Relaxed crystal structures

Ta2ReN2 (I4/mmm), relaxed in r2SCAN:
{"group": "I4/mmm", "cell": {"a": 3.041, "c": 12.43}, "sites": [["Ta", "4e", 0, 0, 0.3551], ["N", "4e", 0, 0, 0.1751], ["Re", "2a", 0, 0, 0]]}

Ta2WN2 (I4/mmm), relaxed in r2SCAN:
{"group": "I4/mmm", "cell": {"a": 3.044, "c": 12.69}, "sites": [["Ta", "4e", 0, 0, 0.3535], ["N", "4e", 0, 0, 0.1758], ["W", "2a", 0, 0, 0]]}

V2ReN2 (I4/mmm), relaxed in r2SCAN:
{"group": "I4/mmm", "cell": {"a": 2.85, "c": 12.094}, "sites": [["V", "4e", 0, 0, 0.3481], ["N", "4e", 0, 0, 0.1724], ["Re", "2a", 0, 0, 0]]}

Ta2TcN2 (I4/mmm), relaxed in r2SCAN:
{"group": "I4/mmm", "cell": {"a": 3.038, "c": 12.363}, "sites": [["Ta", "4e", 0, 0, 0.3554], ["N", "4e", 0, 0, 0.1749], ["Tc", "2a", 0, 0, 0]]}

RuTa2N2 (I4/mmm), relaxed in r2SCAN:
{"group": "I4/mmm", "cell": {"a": 3.038, "c": 12.408}, "sites": [["Ta", "4e", 0, 0, 0.3543], ["N", "4e", 0, 0, 0.1747], ["Ru", "2a", 0, 0, 0]]}
